Relaxed point defects in Fe9Co7 (Pm-3m)

Each is one defect in a periodic cell, named by the atoms that it adds and removes. Nearby atoms may have rearranged, and its site needn't be the most stable one. Unless it was free, the lattice is the bulk crystal's, which may come from another functional.

One interstitial H atom (Co14Fe18H, net moment 77.4 μB), relaxed in r2SCAN with the lattice free:
33
Lattice="5.6937 5.6902 0 -0.0002 5.6904 5.6967 5.6941 -5.6906 0" pbc="T T T"
Fe 7.127 -1.414 1.418
Fe 1.417 1.442 1.419
Fe 4.27 1.45 1.424
Fe 7.13 1.44 1.418
Fe 9.963 1.431 1.415
Fe 4.268 4.279 1.408
Fe 7.113 4.275 1.42
Fe 4.273 -1.45 1.482
Co 5.697 -2.838 2.846
Co 2.846 0.012 2.839
Co 5.696 0.012 2.84
Co 8.54 0.012 2.837
Co 2.845 2.853 2.831
Co 5.697 2.852 2.831
Co 8.539 2.852 2.846
Co 5.696 5.703 2.836
Fe 4.273 4.241 4.194
Fe 4.269 1.431 4.261
Fe 7.111 1.441 4.257
Fe 1.419 4.275 4.257
Fe 7.126 4.277 4.258
Fe 9.962 4.279 4.269
Fe 4.27 7.14 4.252
Fe 7.13 7.131 4.258
Fe 5.69 0.012 5.686
Co 2.846 2.854 5.686
Co 5.698 2.852 5.686
Co 8.54 2.857 5.686
H 4.258 5.049 5.686
Co 2.787 5.729 5.686
Fe 5.741 5.722 5.686
Co 8.543 5.703 5.686
Co 5.696 8.547 5.686

One interstitial O atom (Co28Fe36O, net moment 153.7 μB), relaxed in r2SCAN with the lattice free:
65
Lattice="-5.6772 -5.744 -5.6773 -5.6772 -5.7439 5.6774 -5.6772 5.744 5.6773" pbc="T T T"
Co -5.675 -3.251 -2.853
Fe -7.106 -7.183 -1.426
Fe -7.121 -4.367 -1.411
Co -8.53 -8.606 0.001
Co -8.529 -5.755 0.002
Co -8.497 -2.862 -0.03
Co -5.675 -2.902 -0.005
Co -2.852 -2.862 -0.03
Fe -9.929 -7.182 1.402
Fe -7.106 -7.183 1.421
Fe -7.094 -4.307 1.409
Fe -9.905 -4.245 1.383
Fe -9.921 -1.439 1.397
Fe -7.083 -1.44 1.4
Fe -4.266 -1.44 1.4
Fe -1.429 -1.439 1.397
Fe -9.906 1.377 1.382
Fe -1.443 1.377 1.382
O -11.352 -7.178 2.824
Co -8.507 -5.716 2.824
Co -11.352 -5.361 2.824
Co -8.495 -2.854 2.824
Co -5.675 -2.873 2.824
Co -2.854 -2.854 2.824
Co -11.352 -2.803 2.824
Co -11.352 -0.07 2.824
Co -8.495 -0.02 2.824
Co -5.675 -0.002 2.824
Co -2.855 -0.02 2.824
Co -8.508 2.84 2.824
Co -2.842 2.84 2.824
Fe -12.775 -7.182 4.247
Fe -9.929 -7.182 4.247
Fe -7.106 -7.183 4.228
Fe -7.094 -4.307 4.24
Fe -7.083 -1.44 4.249
Fe -4.266 -1.44 4.249
Fe -7.095 1.437 4.24
Fe -4.254 1.437 4.24
Fe -12.799 -4.245 4.266
Fe -9.905 -4.245 4.266
Fe -9.921 -1.439 4.251
Fe -9.906 1.377 4.267
Co -14.175 -5.755 5.647
Co -8.529 -5.755 5.647
Co -5.675 2.889 5.644
Fe -11.352 -5.722 5.668
Co -11.352 -2.855 5.682
Co -8.497 -2.862 5.679
Co -5.675 -2.902 5.654
Fe -11.352 -0.021 5.682
Co -8.498 -0.011 5.679
Fe -5.675 0.022 5.659
Fe -12.772 -4.307 7.086
Fe -9.931 -4.307 7.086
Fe -9.921 -1.439 7.098
Fe -7.098 -1.438 7.079
Fe -9.932 1.437 7.086
Fe -7.122 1.499 7.06
Co -11.352 -2.873 8.502
Co -11.352 -0.001 8.502
Co -8.52 0.028 8.502
Fe -9.921 -1.439 9.905
Fe -9.932 1.437 9.917
Fe -11.352 -0.021 11.321

One interstitial C atom (CCo28Fe36, net moment 151.9 μB), relaxed in r2SCAN with the lattice free:
65
Lattice="-5.6652 -5.7475 -5.6627 -5.6652 -5.7475 5.6628 -5.6652 5.7475 5.6627" pbc="T T T"
Co -5.654 -3.212 -2.836
Co -8.486 -2.903 -2.836
Fe -9.912 -7.188 -1.41
Fe -7.096 -4.366 -1.399
Fe -9.902 -4.31 -1.424
Co -11.319 -8.648 -0.005
Co -8.503 -8.612 0.012
Co -8.503 -5.758 0.012
Fe -11.319 -5.731 0.003
Co -8.469 -2.864 -0.022
Co -5.654 -2.901 -0.005
Co -2.838 -2.864 -0.022
Fe -12.707 -7.189 1.442
Fe -9.93 -7.189 1.442
Fe -7.086 -7.187 1.425
Fe -9.875 -4.251 1.389
Fe -7.07 -4.31 1.415
Fe -9.89 -1.439 1.402
Fe -7.06 -1.441 1.4
Fe -4.247 -1.441 1.4
Fe -9.876 1.382 1.388
Fe -1.431 1.382 1.388
C -11.319 -7.18 2.826
Co -14.15 -5.723 2.826
Co -8.488 -5.723 2.826
Co -11.319 -5.401 2.826
Co -8.469 -2.856 2.826
Co -5.654 -2.873 2.826
Co -2.838 -2.856 2.826
Co -11.319 -2.813 2.826
Co -11.319 -0.061 2.826
Co -8.469 -0.019 2.826
Co -5.654 -0.003 2.826
Co -2.838 -0.019 2.826
Co -8.487 2.844 2.826
Fe -15.551 -7.187 4.228
Fe -12.707 -7.189 4.21
Fe -9.93 -7.189 4.21
Fe -7.086 -7.187 4.228
Fe -15.568 -4.31 4.238
Fe -7.07 -4.31 4.238
Fe -7.07 1.438 4.238
Fe -12.763 -4.251 4.264
Fe -9.875 -4.251 4.264
Fe -12.748 -1.439 4.251
Fe -9.89 -1.439 4.251
Fe -7.06 -1.441 4.253
Fe -9.876 1.382 4.264
Co -14.134 -5.758 5.641
Co -8.503 -5.758 5.641
Co -5.654 2.889 5.641
Fe -11.319 -5.731 5.65
Co -11.319 -2.859 5.675
Co -8.469 -2.864 5.675
Fe -11.319 -0.019 5.675
Co -8.469 -0.011 5.675
Fe -12.735 -4.31 7.077
Fe -9.902 -4.31 7.077
Fe -9.886 -1.44 7.088
Fe -9.902 1.438 7.077
Fe -7.098 1.496 7.051
Fe -7.083 4.308 7.065
Co -11.319 -2.873 8.489
Co -11.319 -0.003 8.489
Fe -11.319 -0.019 11.303

One interstitial B atom (BCo28Fe36, net moment 151.4 μB), relaxed in r2SCAN with the lattice free:
65
Lattice="-5.6701 -5.7446 -5.6658 -5.6701 -5.7446 5.6658 -5.6701 5.7446 5.6658" pbc="T T T"
Co -5.658 -3.233 -2.838
Co -8.488 -2.9 -2.838
Fe -9.923 -7.184 -1.41
Fe -7.09 -7.183 -1.412
Fe -7.103 -4.366 -1.399
Fe -9.912 -4.309 -1.425
Co -11.329 -8.643 0.003
Co -8.508 -8.612 0.009
Co -8.508 -5.752 0.009
Fe -11.329 -5.731 0.011
Co -8.479 -2.867 -0.019
Co -5.658 -2.898 -0.013
Co -2.838 -2.867 -0.019
Fe -12.745 -7.188 1.419
Fe -9.912 -7.188 1.419
Fe -7.091 -7.184 1.427
Fe -7.076 -4.307 1.416
Fe -9.882 -4.245 1.389
Fe -9.897 -1.438 1.401
Fe -7.064 -1.44 1.4
Fe -4.253 -1.44 1.4
Fe -1.42 -1.439 1.401
Fe -9.884 1.378 1.389
Fe -1.433 1.378 1.389
B -11.329 -7.17 2.828
Co -14.156 -5.722 2.828
Co -8.501 -5.722 2.828
Co -11.329 -5.367 2.828
Co -8.475 -2.854 2.828
Co -5.658 -2.871 2.828
Co -2.842 -2.854 2.828
Co -11.329 -2.802 2.828
Co -11.329 -0.069 2.828
Co -8.474 -0.02 2.828
Co -5.658 -0.005 2.828
Co -2.843 -0.02 2.828
Co -8.499 2.844 2.828
Fe -15.566 -7.183 4.228
Fe -12.745 -7.188 4.237
Fe -9.912 -7.188 4.237
Fe -7.091 -7.183 4.228
Fe -15.582 -4.307 4.24
Fe -7.076 -4.307 4.24
Fe -7.075 1.436 4.241
Fe -12.775 -4.245 4.267
Fe -9.882 -4.245 4.267
Fe -9.897 -1.438 4.254
Fe -7.064 -1.44 4.255
Fe -9.884 1.378 4.267
Co -14.149 -5.752 5.646
Co -8.508 -5.752 5.646
Fe -11.329 -5.731 5.645
Co -5.658 2.889 5.643
Co -11.329 -2.856 5.679
Co -8.479 -2.867 5.675
Fe -11.329 -0.02 5.679
Co -8.479 -0.007 5.675
Fe -12.745 -4.309 7.08
Fe -9.912 -4.309 7.08
Fe -9.896 -1.439 7.093
Fe -9.911 1.437 7.081
Fe -7.105 1.499 7.055
Co -11.329 -2.872 8.494
Co -11.329 -0.003 8.494
Fe -11.329 -0.02 11.308

One interstitial Zn atom (Co28Fe36Zn, net moment 151.7 μB), relaxed in r2SCAN with the lattice free:
65
Lattice="5.6626 5.7634 5.6862 -5.6653 5.7675 -5.6877 -5.7309 5.7661 5.7519" pbc="T T T"
Fe -4.283 7.179 -4.239
Co -2.859 5.751 -2.817
Co -2.855 8.642 -2.85
Co -5.82 8.454 -2.7
Fe -1.422 4.325 -1.404
Fe -7.122 7.236 -1.405
Fe -4.274 7.189 -1.383
Fe -1.441 7.206 -1.409
Fe -7.152 10.088 -1.368
Fe -4.285 10.089 -1.293
Co -2.868 5.76 0.031
Co -2.873 8.646 0.029
Co -0.036 8.66 0.011
Co -2.872 11.534 0.028
Fe -0.036 11.517 0.011
Co -8.581 8.709 0.069
Co -5.721 8.651 0.063
Co -8.579 11.471 0.068
Fe -5.719 11.525 0.061
Fe -1.465 7.223 1.432
Fe 1.384 7.242 1.45
Fe 1.381 10.087 1.446
Fe -1.467 12.963 1.435
Fe -1.513 4.321 1.45
Fe -4.303 7.203 1.462
Fe -7.133 7.255 1.516
Fe -7.156 10.087 1.494
Fe -4.301 10.087 1.469
Fe -1.467 10.089 1.46
Fe -7.131 12.927 1.519
Fe -4.301 12.979 1.461
Zn 0.873 4.326 2.056
Co 2.812 5.768 2.839
Co -2.905 5.756 2.879
Co -5.747 8.635 2.893
Co -2.883 8.622 2.865
Co -0.056 8.678 2.885
Co 2.805 8.663 2.869
Co -5.745 11.543 2.893
Co -0.057 11.499 2.885
Co -2.885 11.554 2.867
Co -5.74 14.414 2.903
Co -0.163 5.965 2.982
Fe -4.336 10.082 4.155
Fe 4.211 4.319 4.261
Fe -4.34 7.164 4.297
Fe -1.457 7.186 4.281
Fe 1.392 7.225 4.302
Fe 4.221 7.207 4.276
Fe 1.367 10.084 4.3
Fe -4.347 13.021 4.295
Fe -4.332 15.854 4.318
Fe -1.538 10.084 4.362
Co -2.785 8.263 5.664
Co -0.047 8.63 5.73
Co 2.797 8.651 5.716
Fe -0.053 11.539 5.729
Co -2.794 11.917 5.656
Co -5.72 8.643 5.756
Fe -5.719 11.521 5.762
Fe -3.534 10.09 6.221
Fe 1.353 10.085 7.149
Fe -1.408 10.082 7.177
Co 2.757 8.655 8.568
Co -0.076 11.528 8.59
